Relaxed structures from a DFT study of interstitial Hf in HfSi (Pnma)

They can include metastable forms and reference structures, such as a clean host or a free molecule. Learned potentials proposed many of the starting structures, and made any amorphous part.

A periodic cell (48 Hf and 48 Si atoms), relaxed in r2SCAN:
96
Lattice="6.8676 0 10.4524 6.8676 0 -10.4524 6.8676 11.3133 0" pbc="T T T"
Si 13.439 10.37 -8.568
Hf 11.504 8.485 -8.495
Hf 9.099 2.828 -7.184
Hf 9.099 6.599 -7.184
Si 7.164 0.943 -7.111
Si 14.032 8.485 -7.111
Si 10.598 4.714 -5.954
Si 10.598 8.485 -5.954
Hf 5.665 2.828 -5.882
Hf 12.533 6.599 -5.882
Hf 12.533 10.37 -5.882
Hf 8.07 0.943 -4.571
Hf 8.07 4.714 -4.571
Hf 14.938 8.485 -4.571
Si 10.005 2.828 -4.498
Si 10.005 6.599 -4.498
Si 10.005 10.37 -4.498
Si 16.873 10.37 -4.498
Hf 4.636 0.943 -3.269
Hf 11.504 0.943 -3.269
Si 6.571 2.828 -3.341
Hf 11.504 4.714 -3.269
Si 6.571 6.599 -3.341
Si 13.439 6.599 -3.341
Hf 11.504 8.485 -3.269
Si 13.439 10.37 -3.341
Hf 9.099 2.828 -1.958
Hf 9.099 6.599 -1.958
Hf 15.967 6.599 -1.958
Hf 9.099 10.37 -1.958
Hf 15.967 10.37 -1.958
Si 7.164 0.943 -1.885
Si 7.164 4.714 -1.885
Si 14.032 4.714 -1.885
Si 7.164 8.485 -1.885
Si 14.032 8.485 -1.885
Si 3.73 0.943 -0.728
Si 10.598 0.943 -0.728
Hf 5.665 2.828 -0.655
Hf 12.533 2.828 -0.655
Si 3.73 4.714 -0.728
Si 10.598 4.714 -0.728
Hf 5.665 6.599 -0.655
Hf 12.533 6.599 -0.655
Si 10.598 8.485 -0.728
Si 17.465 8.485 -0.728
Hf 12.533 10.37 -0.655
Hf 19.4 10.37 -0.655
Hf 1.202 0.943 0.656
Hf 8.07 0.943 0.656
Si 3.137 2.828 0.728
Si 10.005 2.828 0.728
Hf 8.07 4.714 0.656
Hf 14.938 4.714 0.656
Si 10.005 6.599 0.728
Si 16.873 6.599 0.728
Hf 8.07 8.485 0.656
Hf 14.938 8.485 0.656
Si 10.005 10.37 0.728
Si 16.873 10.37 0.728
Si 6.571 2.828 1.885
Si 13.439 2.828 1.885
Si 6.571 6.599 1.885
Si 13.439 6.599 1.885
Si 13.439 10.37 1.885
Hf 4.636 0.943 1.958
Hf 11.504 0.943 1.958
Hf 4.636 4.714 1.958
Hf 11.504 4.714 1.958
Hf 11.504 8.485 1.958
Si 7.164 0.943 3.341
Hf 9.099 2.828 3.269
Si 7.164 4.714 3.341
Si 14.032 4.714 3.341
Hf 9.099 6.599 3.269
Si 14.032 8.485 3.341
Hf 9.099 10.37 3.269
Hf 15.967 10.37 3.269
Si 3.73 0.943 4.498
Si 10.598 0.943 4.498
Si 10.598 4.714 4.498
Si 10.598 8.485 4.498
Hf 5.665 2.828 4.571
Hf 12.533 6.599 4.571
Hf 12.533 10.37 4.571
Hf 8.07 0.943 5.882
Hf 8.07 4.714 5.882
Hf 14.938 8.485 5.882
Si 10.005 2.828 5.954
Si 10.005 6.599 5.954
Si 6.571 2.828 7.111
Si 13.439 10.37 7.111
Hf 11.504 4.714 7.184
Hf 11.504 8.485 7.184
Hf 9.099 2.828 8.495
Si 7.164 0.943 8.568

A periodic cell (49 Hf and 48 Si atoms), relaxed in r2SCAN:
97
Lattice="6.8676 0 10.4524 6.8676 0 -10.4524 6.8676 11.3133 0" pbc="T T T"
Si 13.443 10.385 -8.57
Hf 11.515 8.481 -8.499
Hf 9.062 2.942 -7.212
Hf 9.116 6.617 -7.205
Si 7.255 0.943 -7.088
Si 14.026 8.465 -7.128
Si 10.611 8.494 -5.976
Hf 5.71 2.832 -5.891
Si 10.525 4.802 -5.938
Hf 12.526 6.614 -5.888
Hf 12.578 10.367 -5.891
Hf 8.049 4.76 -4.57
Hf 14.917 8.439 -4.57
Hf 8.072 0.943 -4.539
Si 9.972 2.886 -4.515
Si 10.006 6.627 -4.501
Si 10.104 10.316 -4.505
Si 16.839 10.313 -4.515
Hf 4.674 0.943 -3.287
Si 6.588 2.843 -3.336
Si 6.574 6.626 -3.341
Si 13.442 6.573 -3.341
Hf 11.532 8.459 -3.271
Si 13.456 10.357 -3.336
Hf 11.485 4.734 -3.247
Hf 11.202 0.943 -3.043
Hf 9.096 6.603 -1.961
Hf 15.964 6.597 -1.961
Hf 9.09 10.363 -1.994
Si 7.154 0.943 -1.87
Hf 9.062 2.85 -1.908
Si 7.153 4.733 -1.894
Si 14.025 4.716 -1.878
Si 7.158 8.483 -1.878
Si 14.021 8.466 -1.894
Hf 15.93 10.349 -1.908
Si 3.709 0.943 -0.79
Hf 5.661 2.837 -0.664
Hf 12.507 2.815 -0.654
Si 3.728 4.72 -0.742
Si 10.588 4.72 -0.716
Hf 5.657 6.604 -0.66
Hf 12.524 6.595 -0.66
Si 10.596 8.479 -0.742
Si 17.456 8.479 -0.716
Hf 12.528 10.362 -0.664
Hf 19.375 10.384 -0.654
Si 10.521 0.943 -0.581
Hf 8.07 4.734 0.635
Hf 14.94 4.715 0.647
Hf 8.072 8.484 0.647
Hf 14.938 8.465 0.635
Hf 1.231 0.943 0.658
Hf 8.043 0.943 0.697
Si 3.144 2.843 0.687
Si 10.009 6.596 0.718
Si 16.877 6.603 0.718
Si 10.012 10.357 0.687
Si 9.985 2.842 0.778
Si 16.852 10.358 0.778
Hf 4.72 0.943 1.727
Si 13.443 2.814 1.882
Si 6.597 2.876 1.891
Hf 4.648 4.739 1.95
Si 6.578 6.616 1.863
Si 13.446 6.583 1.863
Hf 11.515 8.46 1.95
Si 13.465 10.323 1.891
Hf 11.511 0.943 1.974
Hf 11.515 4.718 1.953
Hf 9.116 6.582 3.248
Hf 9.063 10.257 3.241
Hf 9.085 2.792 3.299
Si 14.027 4.734 3.324
Si 7.228 4.781 3.296
Si 14.095 8.419 3.296
Hf 15.953 10.407 3.299
Si 7.022 0.943 3.413
Hf 3.851 0.943 4.338
Si 10.682 0.943 4.485
Si 10.611 4.705 4.476
Si 10.525 8.397 4.515
Hf 5.675 3.173 4.569
Hf 12.526 6.585 4.564
Hf 12.543 10.026 4.569
Si 5.99 0.943 5.618
Hf 8.387 0.943 5.911
Si 10.104 2.883 5.947
Hf 8.096 4.72 5.878
Hf 14.964 8.479 5.878
Si 10.006 6.572 5.951
Si 6.558 2.812 7.134
Si 13.426 10.387 7.134
Hf 11.532 4.741 7.182
Hf 11.485 8.465 7.205
Hf 9.09 2.836 8.458
Si 7.161 0.943 8.608

A periodic cell (49 Hf and 48 Si atoms), relaxed in r2SCAN:
97
Lattice="6.8676 0 10.4524 6.8676 0 -10.4524 6.8676 11.3133 0" pbc="T T T"
Si 13.399 10.33 -8.559
Hf 11.476 8.464 -8.5
Hf 9.117 6.603 -7.187
Si 7.218 0.944 -7.12
Hf 9 3.154 -7.129
Si 13.938 8.402 -7.117
Si 10.598 8.511 -5.952
Hf 5.686 2.819 -5.89
Si 10.625 4.786 -5.907
Hf 12.523 6.602 -5.868
Hf 12.554 10.381 -5.89
Hf 8.094 0.944 -4.561
Hf 8.072 4.745 -4.574
Hf 14.939 8.456 -4.574
Si 10.047 2.848 -4.529
Si 10.016 6.63 -4.496
Si 10.004 10.385 -4.496
Si 16.914 10.352 -4.529
Hf 4.673 0.944 -3.301
Si 6.598 2.83 -3.348
Si 6.574 6.598 -3.339
Si 13.442 6.602 -3.339
Hf 11.519 8.501 -3.276
Si 13.465 10.37 -3.348
Hf 11.479 0.944 -3.232
Hf 11.5 4.755 -3.237
Hf 9.097 6.607 -1.962
Hf 15.964 6.593 -1.962
Hf 9.076 10.373 -1.958
Si 7.174 0.944 -1.889
Hf 9.094 2.844 -1.949
Si 7.167 4.722 -1.896
Si 14.025 4.728 -1.882
Si 7.158 8.472 -1.881
Si 14.034 8.479 -1.896
Hf 15.961 10.357 -1.949
Si 3.724 0.944 -0.825
Si 10.571 0.944 -0.714
Hf 5.666 2.84 -0.665
Hf 12.505 2.843 -0.664
Si 3.722 4.71 -0.74
Si 10.585 4.729 -0.717
Hf 5.654 6.591 -0.665
Hf 12.521 6.61 -0.665
Si 10.59 8.49 -0.74
Si 17.453 8.472 -0.717
Hf 12.534 10.36 -0.665
Hf 19.372 10.357 -0.664
Hf 0.995 0.944 0.517
Hf 14.917 4.723 0.647
Hf 8.094 4.756 0.629
Hf 14.961 8.445 0.629
Hf 8.05 8.477 0.647
Hf 8.067 0.944 0.681
Si 3.119 2.819 0.705
Si 10.002 2.833 0.733
Si 10.011 6.622 0.718
Si 16.879 6.579 0.718
Si 9.986 10.382 0.705
Si 16.87 10.367 0.733
Hf 4.99 0.944 1.648
Si 6.668 2.921 1.893
Si 13.399 2.871 1.893
Si 6.56 6.595 1.858
Si 13.427 6.605 1.858
Si 13.536 10.28 1.893
Hf 11.507 0.944 1.961
Hf 4.654 4.723 1.956
Hf 11.476 4.737 1.952
Hf 11.521 8.477 1.956
Si 2.609 0.944 2.362
Hf 9.088 2.815 3.279
Si 7.221 4.781 3.316
Si 13.938 4.799 3.335
Hf 9.117 6.598 3.266
Si 14.089 8.419 3.316
Hf 9 10.046 3.323
Hf 15.956 10.385 3.279
Si 7.076 0.944 3.394
Hf 4.031 0.943 4.343
Si 10.601 0.944 4.491
Si 10.598 4.69 4.501
Si 10.625 8.415 4.545
Hf 5.794 3.06 4.62
Hf 12.523 6.599 4.584
Hf 12.661 10.141 4.62
Hf 8.038 0.944 5.877
Hf 8.081 4.727 5.881
Hf 14.949 8.473 5.881
Si 10.004 2.816 5.957
Si 10.016 6.57 5.957
Si 6.558 2.857 7.132
Si 13.426 10.344 7.132
Hf 11.519 4.699 7.176
Hf 11.501 8.445 7.215
Si 7.118 0.944 8.481
Hf 9.076 2.827 8.494

A periodic cell (49 Hf and 48 Si atoms), relaxed in r2SCAN:
97
Lattice="6.8676 0 10.4524 6.8676 0 -10.4524 6.8676 11.3133 0" pbc="T T T"
Hf 11.477 8.45 -8.488
Si 13.393 10.336 -8.548
Hf 9.11 2.756 -7.157
Hf 9.105 6.575 -7.182
Si 7.119 0.926 -7.084
Si 13.937 8.415 -7.105
Si 10.601 4.676 -5.981
Si 10.575 8.473 -5.951
Hf 5.651 2.833 -5.887
Hf 12.497 6.576 -5.854
Hf 12.508 10.348 -5.862
Si 10.513 0.903 -5.682
Hf 8.085 4.723 -4.595
Hf 14.902 8.462 -4.55
Hf 8.039 0.922 -4.523
Si 9.989 2.841 -4.452
Si 10.01 6.588 -4.514
Si 10.003 10.367 -4.502
Si 16.831 10.322 -4.378
Si 6.588 2.841 -3.382
Si 6.583 6.612 -3.36
Hf 4.64 0.947 -3.305
Hf 11.514 4.707 -3.281
Si 13.427 6.59 -3.323
Hf 11.499 8.476 -3.273
Si 13.42 10.366 -3.309
Hf 11.503 0.928 -3.201
Hf 9.125 6.606 -1.983
Hf 15.938 6.617 -1.954
Hf 9.096 10.348 -1.973
Hf 9.093 2.837 -1.936
Si 14.025 4.708 -1.882
Si 7.225 4.787 -1.936
Si 7.162 8.474 -1.885
Si 14.009 8.485 -1.869
Hf 15.926 10.375 -1.896
Si 7.129 0.967 -1.84
Si 3.689 0.93 -0.795
Hf 5.663 3.052 -0.845
Si 10.611 0.945 -0.696
Si 10.631 4.721 -0.742
Si 3.663 4.757 -0.742
Hf 5.652 6.596 -0.662
Si 10.579 8.433 -0.743
Si 17.45 8.482 -0.713
Hf 12.554 2.823 -0.648
Hf 12.543 6.593 -0.644
Hf 12.464 10.317 -0.648
Hf 19.395 10.355 -0.639
Hf 8.156 4.843 0.603
Si 9.847 10.215 0.64
Hf 1.185 0.896 0.686
Hf 8.192 0.984 0.656
Si 3.162 2.792 0.734
Si 10.054 2.877 0.73
Hf 14.949 4.683 0.659
Si 10.036 6.611 0.723
Si 16.855 6.593 0.731
Hf 7.996 8.406 0.653
Hf 14.932 8.485 0.67
Si 16.889 10.353 0.753
Hf 5.425 1.473 1.143
Si 13.447 2.811 1.894
Si 6.899 3.112 1.942
Hf 4.668 4.713 1.93
Si 6.551 6.579 1.899
Si 13.473 6.58 1.89
Si 13.429 10.379 1.879
Hf 11.497 0.948 1.968
Hf 11.524 4.735 1.964
Hf 11.509 8.426 1.969
Hf 4.161 0.174 2.467
Si 7.139 0.931 3.303
Hf 9.168 2.853 3.3
Si 14.054 4.684 3.338
Hf 9.11 6.625 3.272
Si 14.047 8.46 3.339
Hf 15.95 10.368 3.274
Si 7.205 4.79 3.431
Hf 8.897 10.239 3.387
Si 10.595 0.93 4.501
Hf 5.648 2.78 4.509
Si 10.609 4.734 4.512
Si 10.588 8.475 4.533
Hf 12.539 6.597 4.566
Hf 12.568 10.298 4.671
Hf 8.064 0.938 5.867
Hf 8.088 4.719 5.921
Hf 14.946 8.482 5.887
Si 10.011 2.832 5.955
Si 10.002 6.609 5.966
Si 6.564 2.818 7.09
Hf 11.515 4.736 7.173
Hf 11.506 8.468 7.216
Si 13.449 10.365 7.154
Hf 9.086 2.833 8.478
Si 7.178 0.935 8.582

A periodic cell (49 Hf and 48 Si atoms), relaxed in r2SCAN:
97
Lattice="6.8676 0 10.4524 6.8676 0 -10.4524 6.8676 11.3133 0" pbc="T T T"
Hf 11.491 8.445 -8.492
Si 13.406 10.343 -8.543
Hf 9.085 6.612 -7.175
Si 7.213 0.978 -7.132
Hf 8.755 3.338 -7.056
Si 13.946 8.421 -7.12
Hf 5.638 2.846 -5.892
Si 10.627 4.75 -5.924
Hf 12.531 6.581 -5.868
Si 10.617 8.477 -5.938
Hf 12.542 10.376 -5.888
Hf 8.113 0.928 -4.617
Hf 8.047 4.765 -4.568
Hf 14.921 8.453 -4.575
Si 9.991 2.844 -4.504
Si 10.016 6.614 -4.485
Si 10.02 10.367 -4.495
Si 16.87 10.272 -4.407
Si 6.597 2.827 -3.361
Hf 4.665 0.941 -3.31
Hf 11.497 4.712 -3.264
Si 6.575 6.607 -3.317
Si 13.433 6.583 -3.341
Hf 11.518 8.487 -3.267
Si 13.463 10.367 -3.35
Hf 11.495 0.928 -3.201
Hf 9.102 2.828 -1.951
Hf 9.097 6.614 -1.955
Hf 15.96 6.579 -1.951
Hf 9.09 10.385 -1.95
Si 7.18 0.934 -1.904
Si 7.172 4.713 -1.889
Si 14.016 4.71 -1.902
Si 7.165 8.485 -1.872
Si 14.037 8.468 -1.896
Hf 15.962 10.348 -1.915
Si 3.741 0.945 -0.799
Si 10.588 0.937 -0.697
Hf 5.683 2.826 -0.687
Hf 12.507 2.845 -0.675
Si 3.727 4.703 -0.737
Si 10.583 4.731 -0.73
Hf 5.663 6.581 -0.654
Hf 12.508 6.614 -0.677
Si 10.579 8.515 -0.719
Si 17.474 8.458 -0.712
Hf 12.55 10.35 -0.663
Hf 19.395 10.36 -0.654
Hf 8.126 0.92 0.638
Hf 1.039 0.978 0.556
Si 3.11 2.835 0.638
Hf 8.091 4.747 0.642
Hf 14.874 4.766 0.638
Hf 14.981 8.432 0.633
Si 10.014 2.838 0.72
Si 9.991 6.647 0.721
Si 16.886 6.56 0.737
Hf 8.055 8.5 0.664
Si 16.906 10.345 0.736
Si 9.972 10.455 0.786
Hf 5.091 0.814 1.675
Si 6.678 2.864 1.854
Si 13.346 2.906 1.889
Hf 11.43 4.769 1.944
Si 6.553 6.568 1.882
Si 13.388 6.654 1.851
Si 13.602 10.252 1.884
Hf 11.515 0.944 1.959
Hf 4.629 4.651 1.97
Hf 11.513 8.514 1.96
Hf 2.871 1.313 2.689
Si 7.248 0.918 3.32
Hf 9.123 2.841 3.264
Si 7.166 4.704 3.344
Si 13.794 4.904 3.332
Hf 9.08 6.605 3.276
Hf 9.015 10.128 3.336
Hf 16.017 10.339 3.277
Si 14.06 8.458 3.35
Si 10.611 0.943 4.488
Hf 5.661 2.78 4.503
Si 10.584 4.731 4.508
Si 10.618 8.459 4.53
Hf 12.49 6.668 4.622
Hf 12.602 10.322 4.559
Si 3.851 0.807 4.811
Hf 8.086 0.927 5.868
Si 10.008 2.824 5.942
Hf 8.068 4.702 5.876
Hf 14.952 8.477 5.895
Si 9.99 6.583 5.974
Si 6.549 2.821 7.066
Si 13.434 10.356 7.106
Hf 11.512 4.709 7.177
Hf 11.513 8.446 7.22
Si 7.14 0.948 8.505
Hf 9.085 2.825 8.471

A periodic cell (49 Hf and 48 Si atoms), relaxed in r2SCAN:
97
Lattice="6.8676 0 10.4524 6.8676 0 -10.4524 6.8676 11.3133 0" pbc="T T T"
Si 13.441 10.376 -8.574
Hf 11.517 8.452 -8.504
Hf 9.103 6.562 -7.196
Si 7.113 0.947 -7.099
Hf 8.889 2.948 -7.08
Si 14.047 8.502 -7.13
Si 10.602 8.452 -5.956
Hf 5.633 2.839 -5.877
Si 10.582 4.712 -5.935
Hf 12.533 6.589 -5.902
Hf 12.511 10.354 -5.903
Si 10.507 0.97 -5.697
Hf 8.028 4.724 -4.566
Hf 14.946 8.464 -4.611
Hf 8.032 0.951 -4.538
Si 9.995 6.578 -4.502
Si 16.849 10.346 -4.467
Si 10.004 10.354 -4.513
Si 9.957 2.864 -4.393
Si 13.444 6.574 -3.375
Si 13.449 10.346 -3.397
Hf 4.633 0.927 -3.32
Si 6.545 2.821 -3.325
Hf 11.499 4.719 -3.252
Si 6.553 6.597 -3.338
Hf 11.509 8.451 -3.295
Hf 11.496 0.945 -3.216
Hf 9.063 6.569 -1.97
Hf 15.986 6.581 -1.998
Si 14.086 8.4 -1.951
Hf 15.954 10.35 -1.951
Hf 9.08 10.354 -1.99
Si 7.122 0.906 -1.856
Hf 9.052 2.812 -1.911
Si 7.135 4.701 -1.885
Si 14.023 4.712 -1.9
Si 7.151 8.478 -1.897
Hf 12.524 10.135 -0.86
Si 3.682 0.944 -0.81
Si 3.705 4.753 -0.759
Si 10.524 8.429 -0.757
Si 17.492 8.466 -0.757
Si 10.605 0.928 -0.711
Hf 12.52 2.831 -0.655
Hf 5.59 2.868 -0.664
Si 10.575 4.704 -0.729
Hf 5.669 6.594 -0.659
Hf 12.512 6.59 -0.677
Hf 19.415 10.364 -0.664
Hf 8.184 0.889 0.641
Si 2.972 2.972 0.624
Hf 14.857 4.78 0.637
Hf 15.017 8.343 0.588
Hf 8.075 8.504 0.644
Hf 1.179 0.977 0.67
Si 10.014 2.833 0.737
Hf 8.058 4.702 0.654
Si 9.981 6.593 0.715
Si 16.897 6.576 0.707
Si 16.915 10.309 0.714
Si 10.022 10.394 0.718
Hf 5.416 0.399 1.131
Si 6.555 2.807 1.863
Si 13.386 2.85 1.889
Hf 11.47 4.737 1.949
Si 6.598 6.607 1.875
Si 13.411 6.608 1.883
Hf 11.529 8.473 1.914
Si 13.759 10.075 1.926
Hf 11.49 0.925 1.953
Hf 4.634 4.761 1.953
Hf 4.154 1.702 2.452
Si 7.133 0.943 3.288
Hf 9.076 2.818 3.259
Si 7.173 4.727 3.324
Si 13.93 4.771 3.332
Hf 9.098 6.612 3.255
Hf 16.029 10.333 3.284
Hf 9.104 10.431 3.28
Si 14.066 8.397 3.415
Si 10.588 0.944 4.486
Si 10.568 4.714 4.486
Si 10.594 8.511 4.456
Hf 12.509 10.406 4.494
Hf 12.49 6.611 4.583
Hf 5.694 2.888 4.655
Hf 8.057 0.936 5.852
Si 9.996 2.82 5.935
Hf 8.072 4.705 5.872
Si 10.003 6.598 5.923
Hf 14.949 8.468 5.905
Si 6.575 2.822 7.139
Si 13.425 10.368 7.075
Hf 11.493 4.711 7.164
Hf 11.507 8.479 7.156
Hf 9.09 2.839 8.464
Si 7.171 0.938 8.566

A periodic cell (49 Hf and 48 Si atoms), relaxed in r2SCAN:
97
Lattice="6.8676 0 10.4524 6.8676 0 -10.4524 6.8676 11.3133 0" pbc="T T T"
Hf 11.435 8.476 -8.538
Si 13.463 10.398 -8.541
Hf 9.094 2.904 -7.206
Hf 9.079 6.594 -7.202
Si 13.705 8.218 -7.179
Si 7.174 0.95 -7.117
Hf 15.18 9.855 -6.384
Si 10.567 4.718 -5.96
Si 10.549 8.452 -5.968
Hf 5.671 2.844 -5.907
Hf 12.412 10.345 -5.894
Hf 12.447 6.486 -5.841
Hf 8.138 1.011 -4.589
Hf 8.06 4.736 -4.594
Si 10.023 2.896 -4.494
Si 9.972 6.609 -4.496
Si 9.991 10.384 -4.542
Hf 14.939 8.278 -4.393
Si 16.914 10.399 -4.443
Si 6.593 2.844 -3.369
Si 6.577 6.621 -3.356
Si 13.474 10.362 -3.397
Hf 4.677 0.955 -3.342
Hf 11.506 0.982 -3.264
Hf 11.478 4.723 -3.255
Si 13.378 6.542 -3.302
Hf 11.509 8.492 -3.302
Hf 9.104 2.853 -1.965
Hf 9.089 6.622 -1.957
Hf 15.955 6.594 -1.958
Hf 9.1 10.401 -2.037
Si 7.183 0.963 -1.929
Si 7.176 4.739 -1.915
Si 14.019 4.717 -1.878
Si 7.171 8.511 -1.876
Si 14.015 8.488 -1.856
Hf 15.963 10.383 -1.933
Si 3.772 1.007 -0.86
Si 3.733 4.721 -0.751
Si 10.614 8.488 -0.786
Si 10.6 0.962 -0.735
Hf 12.524 2.848 -0.673
Hf 5.701 2.867 -0.688
Si 10.593 4.741 -0.724
Hf 5.647 6.61 -0.706
Si 17.46 8.497 -0.74
Hf 12.564 10.407 -0.715
Hf 19.407 10.392 -0.653
Hf 12.518 6.606 -0.642
Si 10.089 10.426 0.443
Hf 1.167 1.031 0.544
Hf 8.095 0.982 0.624
Hf 14.931 4.732 0.648
Hf 8.106 4.754 0.616
Hf 14.952 8.496 0.649
Si 3.147 2.854 0.681
Si 10.028 2.857 0.713
Si 16.862 6.595 0.703
Si 10.002 6.654 0.744
Hf 8.087 8.549 0.706
Si 16.875 10.399 0.713
Hf 4.839 1.09 1.827
Si 6.53 6.539 1.784
Si 13.483 10.403 1.846
Hf 11.521 0.961 1.94
Si 6.666 2.914 1.868
Si 13.423 2.869 1.875
Hf 4.626 4.704 1.942
Hf 11.498 4.754 1.944
Si 13.416 6.645 1.877
Hf 11.492 8.574 1.919
Hf 9.575 11.157 2.746
Hf 9.126 2.879 3.25
Hf 15.974 10.381 3.247
Si 7.21 0.993 3.31
Si 13.998 4.749 3.325
Si 7.184 4.75 3.316
Hf 9.067 6.615 3.285
Si 14.023 8.518 3.321
Si 10.582 0.976 4.462
Si 10.615 4.736 4.484
Si 10.574 8.537 4.481
Hf 12.55 10.433 4.529
Si 3.888 1.114 4.575
Hf 5.739 2.923 4.562
Hf 12.521 6.646 4.555
Hf 8.076 0.974 5.854
Si 10.021 2.847 5.928
Hf 8.084 4.733 5.876
Hf 14.916 8.506 5.863
Si 10.072 6.572 5.956
Si 6.573 2.855 7.099
Si 13.424 10.394 7.085
Hf 11.533 4.712 7.169
Hf 11.516 8.496 7.189
Si 7.153 0.964 8.513
Hf 9.097 2.862 8.451

A periodic cell (49 Hf and 48 Si atoms), relaxed in r2SCAN:
97
Lattice="6.8676 0 10.4524 6.8676 0 -10.4524 6.8676 11.3133 0" pbc="T T T"
Hf 11.495 8.522 -8.504
Si 13.289 10.516 -8.457
Hf 9.117 2.825 -7.175
Hf 9.128 6.595 -7.17
Si 7.154 0.984 -7.075
Si 13.999 8.488 -7.023
Si 10.6 4.709 -5.936
Si 10.62 8.482 -5.948
Hf 5.699 2.812 -5.835
Hf 12.528 6.585 -5.844
Hf 12.539 10.383 -5.845
Hf 8.074 0.942 -4.545
Si 10.001 2.828 -4.496
Hf 8.088 4.71 -4.537
Si 10.005 6.6 -4.456
Hf 14.95 8.471 -4.513
Si 10.024 10.366 -4.521
Si 16.862 10.365 -4.509
Si 6.563 6.577 -3.366
Hf 4.653 0.936 -3.253
Hf 11.476 0.956 -3.268
Si 6.584 2.829 -3.304
Hf 11.53 4.699 -3.286
Si 13.453 6.585 -3.321
Si 13.445 10.364 -3.316
Hf 11.506 8.48 -3.233
Si 7.088 8.515 -2.137
Hf 9.071 2.842 -1.964
Hf 9.143 10.433 -2.037
Hf 15.95 10.383 -1.956
Si 7.149 0.945 -1.867
Si 14.051 4.683 -1.877
Hf 9.09 6.637 -1.875
Hf 15.96 6.585 -1.931
Si 14.037 8.488 -1.867
Si 7.175 4.742 -1.837
Si 10.647 4.628 -0.796
Hf 19.205 10.492 -0.753
Si 3.754 0.958 -0.705
Si 10.511 1.003 -0.713
Si 3.761 4.734 -0.703
Hf 12.61 6.564 -0.666
Hf 5.685 6.663 -0.661
Si 10.582 8.487 -0.67
Si 17.429 8.491 -0.734
Hf 5.679 2.843 -0.636
Hf 12.552 2.793 -0.638
Hf 12.524 10.363 -0.64
Hf 7.602 9.248 0.165
Hf 1.216 0.992 0.666
Hf 8.051 0.968 0.669
Si 3.179 2.838 0.744
Si 9.992 2.839 0.735
Hf 8.11 4.704 0.704
Hf 14.966 4.683 0.67
Si 10.341 6.306 0.693
Si 16.889 6.607 0.741
Hf 14.939 8.469 0.666
Si 16.834 10.395 0.73
Si 10.003 10.352 0.755
Hf 8.864 7.943 1.486
Si 6.562 2.825 1.904
Si 13.478 2.807 1.912
Si 13.495 6.54 1.904
Si 6.603 6.625 1.902
Si 13.463 10.378 1.881
Hf 4.639 0.933 1.965
Hf 11.438 1.011 1.982
Hf 11.598 4.574 2.031
Hf 4.656 4.734 1.975
Hf 11.632 8.434 1.978
Si 7.156 0.936 3.348
Hf 9.094 2.822 3.296
Si 14.053 8.473 3.33
Hf 9.039 10.412 3.282
Hf 15.969 10.376 3.274
Si 7.106 4.661 3.376
Si 14.072 4.697 3.376
Hf 9.105 6.367 3.479
Si 3.716 0.932 4.503
Si 10.604 0.944 4.519
Si 10.571 8.451 4.475
Hf 12.5 10.357 4.53
Hf 5.644 2.8 4.588
Si 10.667 4.631 4.57
Hf 12.535 6.581 4.57
Hf 14.945 8.49 5.835
Hf 8.081 0.95 5.871
Hf 8.09 4.682 5.914
Si 10.025 2.805 5.994
Si 10.03 6.577 6.016
Si 13.405 10.409 7.012
Si 6.576 2.809 7.121
Hf 11.527 4.695 7.23
Hf 11.481 8.495 7.157
Hf 9.114 2.821 8.521
Si 7.163 0.943 8.554

A periodic cell (49 Hf and 48 Si atoms), relaxed in r2SCAN:
97
Lattice="6.8676 0 10.4524 6.8676 0 -10.4524 6.8676 11.3133 0" pbc="T T T"
Si 13.443 10.392 -8.561
Hf 11.52 8.489 -8.497
Hf 9.092 2.841 -7.175
Hf 9.086 6.599 -7.205
Si 7.168 0.955 -7.112
Si 14.027 8.49 -7.107
Si 10.587 4.71 -5.97
Si 10.583 8.481 -5.992
Hf 5.671 2.846 -5.882
Hf 12.522 6.587 -5.889
Hf 12.53 10.376 -5.915
Hf 8.074 0.975 -4.583
Hf 8.046 4.716 -4.593
Hf 14.952 8.489 -4.584
Si 10.008 2.848 -4.494
Si 9.945 6.535 -4.546
Si 10.041 10.355 -4.45
Si 16.86 10.387 -4.48
Hf 11.507 8.271 -3.454
Si 6.591 2.889 -3.353
Si 6.54 6.601 -3.351
Si 13.507 6.565 -3.351
Si 13.482 10.392 -3.405
Hf 4.706 1.004 -3.258
Hf 11.519 4.726 -3.272
Hf 11.511 0.967 -3.249
Si 7.323 1.107 -1.97
Hf 9.175 2.916 -1.957
Hf 9.015 6.479 -2.007
Hf 15.957 6.639 -1.95
Hf 8.979 10.338 -1.953
Si 7.135 4.711 -1.887
Si 14.05 4.729 -1.879
Si 7.117 8.445 -1.88
Si 14.009 8.53 -1.877
Hf 15.985 10.426 -1.924
Hf 11.748 9.848 -1.464
Si 3.742 0.942 -0.731
Si 10.646 0.986 -0.705
Si 3.698 4.742 -0.72
Si 10.62 4.743 -0.711
Hf 12.502 6.609 -0.68
Si 10.272 8.21 -0.668
Si 17.458 8.511 -0.716
Hf 5.662 2.896 -0.641
Hf 12.562 2.872 -0.645
Hf 5.646 6.587 -0.646
Hf 19.409 10.374 -0.642
Hf 13.011 11.15 -0.141
Hf 1.221 0.954 0.664
Si 3.123 2.862 0.729
Si 10.102 2.907 0.737
Hf 8.061 4.697 0.663
Hf 14.933 4.747 0.661
Si 16.851 6.638 0.728
Hf 8.002 8.469 0.69
Hf 14.928 8.567 0.686
Si 10.031 10.391 0.694
Hf 8.274 1.083 0.777
Si 9.965 6.532 0.821
Si 16.919 10.396 0.759
Si 6.582 2.847 1.923
Si 13.463 2.85 1.892
Si 6.562 6.588 1.902
Si 13.437 6.647 1.862
Hf 11.523 8.541 1.9
Hf 11.53 0.975 1.981
Hf 4.631 4.725 1.956
Hf 11.541 4.747 1.989
Hf 4.602 1.024 2.061
Si 13.524 10.419 2.162
Hf 9.136 2.86 3.292
Si 14.028 4.734 3.329
Hf 9.082 6.603 3.311
Hf 9.107 10.384 3.258
Hf 15.999 10.4 3.32
Si 7.168 4.713 3.356
Si 14.05 8.481 3.391
Si 7.207 1 3.465
Si 3.721 0.957 4.545
Si 10.618 0.956 4.534
Si 10.611 4.732 4.52
Si 10.607 8.504 4.481
Hf 5.664 2.854 4.606
Hf 12.524 6.615 4.562
Hf 12.535 10.394 4.642
Hf 8.112 0.947 5.947
Hf 8.1 4.705 5.888
Hf 14.945 8.485 5.907
Si 10.029 2.837 5.973
Si 10.013 6.614 5.961
Si 6.589 2.84 7.13
Si 13.427 10.377 7.147
Hf 11.495 4.729 7.199
Hf 11.484 8.499 7.194
Hf 9.106 2.837 8.512
Si 7.149 0.969 8.595
